Relaxed structures from a DFT study of the etch step (*Br)2(*O)3AlBr → the surface without it + AlBr3(g) (AlBr3 leaving; once the site has reacted with 3 HBr) on bare α-Al2O3(0001)

They can include metastable forms, forms that only their symmetry keeps from distorting, and reference structures, such as a clean host or a free molecule. Many lattices were held, and may come from another functional. Learned potentials proposed many of the starting structures, and made any amorphous part.

A slab (56 Al, 3 Br, 3 H and 84 O atoms), relaxed in r2SCAN+rVV10 with the first 35 atoms held:
146
Lattice="12.5758 0 0 -6.2879 10.891 0 0 0 22.5" pbc="T T F"
Al 0.001 0 6
Al 8.085 1.556 6
Al 3.594 3.112 6
Al -0.897 4.668 6
Al 7.187 6.224 6
Al 2.696 7.78 6
Al -1.796 9.335 6
O 11.002 0.59 6.137
O 1.299 1.069 6.137
O 3.871 1.453 6.137
O 6.511 2.146 6.137
O 9.383 2.625 6.137
O -0.621 3.009 6.137
O 2.019 3.702 6.137
O 4.892 4.181 6.137
O 7.464 4.565 6.137
O -2.472 5.258 6.137
O 0.401 5.737 6.137
O 2.972 6.121 6.137
O 5.612 6.814 6.137
O -4.091 7.293 6.137
O -1.519 7.677 6.137
O 1.121 8.369 6.137
O 3.994 8.848 6.137
O 6.565 9.233 6.137
O -3.37 9.925 6.137
O -0.498 10.404 6.137
O 2.074 10.789 6.137
Al 5.391 1.038 7.002
Al 0.899 2.594 7.002
Al 8.984 4.149 7.002
Al 4.492 5.705 7.002
Al 0.001 7.261 7.002
Al -4.491 8.817 7.002
Al 3.594 10.373 7.002
Al 2.703 0.527 7.279
Al 10.777 2.078 7.28
Al 6.284 3.632 7.284
Al 1.802 5.186 7.283
Al -2.693 6.739 7.28
Al 5.383 8.292 7.282
Al 0.9 9.852 7.282
O 4.267 0.042 8.294
O 6.789 0.551 8.284
O 9.598 0.929 8.289
O -0.218 1.625 8.282
O 2.293 2.105 8.282
O 5.102 2.472 8.269
O 7.869 3.18 8.277
O 10.377 3.675 8.277
O 0.605 4.039 8.275
O 3.38 4.73 8.265
O 5.892 5.227 8.267
O 8.689 5.623 8.298
O -1.116 6.288 8.274
O 1.395 6.783 8.274
O 4.208 7.166 8.269
O 6.983 7.85 8.279
O -3.086 8.352 8.282
O -0.278 8.708 8.273
O 2.49 9.399 8.282
O 5.012 9.898 8.302
O -4.781 10.272 8.281
Al 0.008 0.029 9.159
Al 8.072 1.559 9.175
Al 3.6 3.117 9.174
Al -0.9 4.67 9.154
Al 7.151 6.218 9.197
Al 2.7 7.774 9.178
Al -1.76 9.314 9.184
Al -4.489 8.823 9.484
Al 5.384 1.039 9.594
Al 0.912 2.602 9.614
Al 8.962 4.169 9.586
Al 4.495 5.693 9.62
Al 0.014 7.244 9.591
Al 3.589 10.358 9.586
O 2.206 3.6 10.434
O 4.704 4.049 10.434
O 2.961 6.346 10.42
O 5.802 6.707 10.434
O 8.377 0.097 10.492
O 11.197 0.494 10.486
O 1.083 0.963 10.5
O 3.864 1.656 10.454
O 6.689 2.028 10.473
O 9.183 2.527 10.453
O -0.618 3.201 10.479
O 7.468 4.796 10.473
O -2.29 5.142 10.466
O 0.221 5.599 10.46
O 8.312 7.304 10.545
O -1.497 7.877 10.464
O 1.295 8.251 10.471
O 3.818 8.764 10.496
O -0.709 10.293 10.479
O 6.651 9.416 10.553
O -3.286 9.788 10.552
Al 10.731 2.111 11.378
Al 1.867 5.177 11.393
Al 2.716 0.604 11.459
Al 6.242 3.644 11.498
Al -2.663 6.714 11.511
Al 5.349 8.218 11.548
Al 0.891 9.829 11.477
Al 12.551 0.002 11.72
Al -0.892 4.626 11.716
Al 8.068 1.551 11.76
Al 3.57 3.151 11.777
Al 7.109 6.173 11.826
Al 2.696 7.718 11.774
Al -1.793 9.329 11.793
Al -4.472 8.699 12.063
O 6.957 0.436 12.624
O 9.652 1.117 12.596
O 2.415 2.03 12.588
O 5.092 2.67 12.61
O 7.688 3.072 12.621
O -2.024 3.528 12.594
O 0.664 4.14 12.6
O 3.202 4.683 12.567
O 5.971 5.093 12.594
O 8.701 5.779 12.598
O -1.26 6.132 12.629
O 1.523 6.612 12.59
O 4.196 7.288 12.6
O 6.78 7.746 12.589
O -2.909 8.202 12.588
O -0.279 8.913 12.639
O 2.263 9.254 12.626
O 5.164 9.817 12.623
O -4.757 10.404 12.594
O -2.212 10.874 12.612
Al 3.555 10.319 12.745
O -0.328 1.561 12.765
Al 8.981 4.137 12.842
Al -0.015 7.261 12.842
Al 5.383 1.031 12.854
Al 4.463 5.684 13.296
H 0.739 4.69 13.419
H 11.633 1.368 13.493
Al 1.108 2.509 13.636
H -4.699 10.644 13.588
Br 1.328 0.691 15.298
Br 0.672 4.001 15.454
Br 4.47 5.659 15.568

A slab (56 Al, 3 Br, 3 H and 84 O atoms), relaxed in r2SCAN+rVV10 with the first 35 atoms held:
146
Lattice="12.5758 0 0 -6.2879 10.891 0 0 0 22.5" pbc="T T F"
Al 0.001 0 6
Al 8.085 1.556 6
Al 3.594 3.112 6
Al -0.897 4.668 6
Al 7.187 6.224 6
Al 2.696 7.78 6
Al -1.796 9.335 6
O 11.002 0.59 6.137
O 1.299 1.069 6.137
O 3.871 1.453 6.137
O 6.511 2.146 6.137
O 9.383 2.625 6.137
O -0.621 3.009 6.137
O 2.019 3.702 6.137
O 4.892 4.181 6.137
O 7.464 4.565 6.137
O -2.472 5.258 6.137
O 0.401 5.737 6.137
O 2.972 6.121 6.137
O 5.612 6.814 6.137
O -4.091 7.293 6.137
O -1.519 7.677 6.137
O 1.121 8.369 6.137
O 3.994 8.848 6.137
O 6.565 9.233 6.137
O -3.37 9.925 6.137
O -0.498 10.404 6.137
O 2.074 10.789 6.137
Al 5.391 1.038 7.002
Al 0.899 2.594 7.002
Al 8.984 4.149 7.002
Al 4.492 5.705 7.002
Al 0.001 7.261 7.002
Al -4.491 8.817 7.002
Al 3.594 10.373 7.002
Al 2.701 0.527 7.276
Al 10.776 2.079 7.28
Al 6.289 3.63 7.283
Al 1.798 5.186 7.284
Al -2.693 6.736 7.282
Al 5.382 8.295 7.279
Al 0.903 9.853 7.281
O 4.266 0.045 8.295
O 6.787 0.552 8.279
O 9.596 0.924 8.271
O -0.213 1.632 8.271
O 2.297 2.11 8.282
O 5.1 2.481 8.271
O 7.87 3.181 8.279
O 10.377 3.684 8.274
O 0.612 4.048 8.279
O 3.378 4.731 8.272
O 5.883 5.226 8.268
O 8.69 5.626 8.3
O -1.116 6.295 8.278
O 1.4 6.785 8.282
O 4.205 7.152 8.269
O 6.977 7.843 8.289
O -3.086 8.352 8.286
O -0.277 8.71 8.278
O 2.486 9.396 8.282
O 5.02 9.88 8.289
O -4.784 10.265 8.28
Al 0.002 0.034 9.151
Al 8.085 1.553 9.17
Al 3.597 3.12 9.172
Al -0.903 4.68 9.168
Al 7.147 6.208 9.192
Al 2.703 7.77 9.183
Al -1.757 9.317 9.188
Al -4.489 8.815 9.481
Al 5.398 1.037 9.581
Al 0.909 2.614 9.615
Al 8.971 4.167 9.614
Al 4.482 5.701 9.591
Al 0.012 7.256 9.595
Al 3.579 10.339 9.603
O 11.196 0.463 10.402
O 3.874 1.663 10.445
O 9.215 2.51 10.438
O -0.635 3.232 10.443
O 7.45 4.81 10.45
O 8.382 0.124 10.488
O 1.087 0.955 10.47
O 6.687 2.031 10.455
O 2.212 3.599 10.453
O 4.701 4.08 10.471
O -2.288 5.135 10.495
O 0.212 5.631 10.469
O 2.972 6.327 10.471
O 5.776 6.695 10.467
O -1.5 7.886 10.478
O 1.297 8.269 10.484
O 3.815 8.718 10.454
O -3.288 9.791 10.544
O -0.707 10.306 10.487
O 8.304 7.292 10.551
O 6.693 9.406 10.599
Al 10.794 2.055 11.275
Al 2.704 0.58 11.381
Al 6.286 3.62 11.465
Al 1.801 5.189 11.45
Al -2.676 6.701 11.545
Al 5.353 8.273 11.53
Al 0.927 9.868 11.502
Al 12.486 0.059 11.76
Al 8.108 1.574 11.761
Al 3.551 3.129 11.765
Al -0.914 4.627 11.757
Al 7.166 6.175 11.808
Al 2.689 7.804 11.768
Al -1.788 9.325 11.797
Al -4.51 8.719 12.051
O 7.703 3.113 12.531
O 0.64 4.204 12.531
O 5.104 9.798 12.544
O 6.97 0.467 12.622
O -0.498 1.55 12.596
O 2.422 1.964 12.577
O 5.081 2.683 12.601
O 3.168 4.64 12.633
O 6.034 5.084 12.64
O 8.71 5.747 12.6
O 1.566 6.673 12.618
O 4.186 7.349 12.65
O 6.769 7.731 12.598
O -2.941 8.226 12.585
O -0.267 8.926 12.645
O 2.322 9.34 12.619
O -4.789 10.432 12.634
O -2.228 10.885 12.598
O 9.654 1.172 12.683
H 1.513 2.302 12.673
O 10.521 3.513 12.699
O -1.276 6.154 12.651
Al 5.387 1.037 12.792
Al 4.471 5.695 12.831
Al -0.004 7.261 12.798
Al 8.9 4.154 13.207
Al 3.595 10.349 13.176
H 0.763 4.189 13.491
H -4.571 10.741 13.524
Al 11.004 2.142 13.887
Br 10.365 0.064 15.398
Br 0.013 2.943 15.425
Br 9.061 3.553 15.431

A slab (56 Al, 3 Br, 3 H and 84 O atoms), relaxed in r2SCAN+rVV10 with the first 35 atoms held:
146
Lattice="12.5758 0 0 -6.2879 10.891 0 0 0 22.5" pbc="T T F"
Al 0.001 0 6
Al 8.085 1.556 6
Al 3.594 3.112 6
Al -0.897 4.668 6
Al 7.187 6.224 6
Al 2.696 7.78 6
Al -1.796 9.335 6
O 11.002 0.59 6.137
O 1.299 1.069 6.137
O 3.871 1.453 6.137
O 6.511 2.146 6.137
O 9.383 2.625 6.137
O -0.621 3.009 6.137
O 2.019 3.702 6.137
O 4.892 4.181 6.137
O 7.464 4.565 6.137
O -2.472 5.258 6.137
O 0.401 5.737 6.137
O 2.972 6.121 6.137
O 5.612 6.814 6.137
O -4.091 7.293 6.137
O -1.519 7.677 6.137
O 1.121 8.369 6.137
O 3.994 8.848 6.137
O 6.565 9.233 6.137
O -3.37 9.925 6.137
O -0.498 10.404 6.137
O 2.074 10.789 6.137
Al 5.391 1.038 7.002
Al 0.899 2.594 7.002
Al 8.984 4.149 7.002
Al 4.492 5.705 7.002
Al 0.001 7.261 7.002
Al -4.491 8.817 7.002
Al 3.594 10.373 7.002
Al 2.7 0.526 7.277
Al 10.777 2.077 7.283
Al 6.288 3.629 7.281
Al 1.797 5.186 7.285
Al -2.692 6.736 7.281
Al 5.382 8.298 7.281
Al 0.904 9.853 7.282
O 4.264 0.044 8.291
O 6.782 0.56 8.274
O 9.602 0.927 8.275
O -0.213 1.632 8.273
O 2.295 2.109 8.282
O 5.099 2.484 8.271
O 7.867 3.181 8.275
O 10.379 3.68 8.274
O 0.61 4.045 8.281
O 3.38 4.731 8.273
O 5.888 5.223 8.274
O 8.687 5.621 8.298
O -1.112 6.289 8.275
O 1.404 6.784 8.282
O 4.208 7.152 8.272
O 6.976 7.841 8.289
O -3.088 8.348 8.285
O -0.277 8.709 8.275
O 2.489 9.394 8.276
O 5.018 9.887 8.299
O -4.787 10.267 8.282
Al -0.003 0.041 9.164
Al 8.089 1.555 9.168
Al 3.593 3.115 9.167
Al -0.903 4.668 9.172
Al 7.155 6.207 9.193
Al 2.706 7.779 9.18
Al -1.76 9.317 9.183
Al -4.493 8.817 9.48
Al 5.395 1.036 9.579
Al 0.897 2.609 9.622
Al 8.981 4.152 9.594
Al 4.485 5.7 9.588
Al 0.014 7.249 9.585
Al 3.588 10.362 9.617
O 8.341 0.105 10.439
O 11.212 0.483 10.447
O 3.875 1.662 10.444
O 9.192 2.523 10.446
O 1.09 0.956 10.483
O 6.677 2.037 10.467
O -0.62 3.21 10.478
O 2.213 3.601 10.45
O 4.703 4.08 10.473
O 7.467 4.794 10.476
O -2.291 5.152 10.468
O 0.22 5.624 10.468
O 2.979 6.328 10.471
O 5.781 6.688 10.471
O 8.303 7.285 10.546
O -1.496 7.882 10.469
O 1.294 8.255 10.484
O 3.815 8.727 10.46
O -3.286 9.785 10.536
O -0.714 10.301 10.477
O 6.683 9.399 10.59
Al 2.702 0.575 11.395
Al 1.811 5.184 11.435
Al 10.767 2.064 11.464
Al 6.274 3.613 11.475
Al -2.657 6.712 11.517
Al 5.354 8.279 11.535
Al 0.921 9.858 11.487
Al 8.087 1.54 11.736
Al -0.888 4.614 11.747
Al 12.502 0.041 11.762
Al 3.561 3.129 11.754
Al 7.158 6.186 11.805
Al 2.69 7.798 11.769
Al -1.789 9.33 11.79
Al -4.501 8.717 12.059
O 9.605 1.097 12.538
O 6.948 0.45 12.611
O 2.432 1.981 12.562
H 1.54 2.36 12.626
O 5.08 2.684 12.61
O 7.681 3.068 12.611
O -2.039 3.529 12.584
O 0.663 4.184 12.566
O 3.175 4.64 12.628
O 6.041 5.081 12.642
O 8.71 5.771 12.613
O -1.266 6.15 12.63
O 1.566 6.658 12.618
O 4.189 7.346 12.649
O 6.772 7.733 12.6
O -2.93 8.216 12.575
O -0.271 8.926 12.636
O 2.312 9.324 12.617
O 5.116 9.79 12.571
O -4.769 10.42 12.613
O -2.231 10.883 12.593
Al 5.376 1.034 12.797
O -0.438 1.485 12.756
Al 4.477 5.694 12.822
Al -0.002 7.265 12.771
Al 8.98 4.122 12.859
Al 3.581 10.377 13.111
H 0.791 4.408 13.494
H -4.629 10.708 13.55
Al -0.593 1.621 14.485
Br 10.28 0.059 15.41
Br 1.291 0.737 15.516
Br -1.059 3.593 15.57
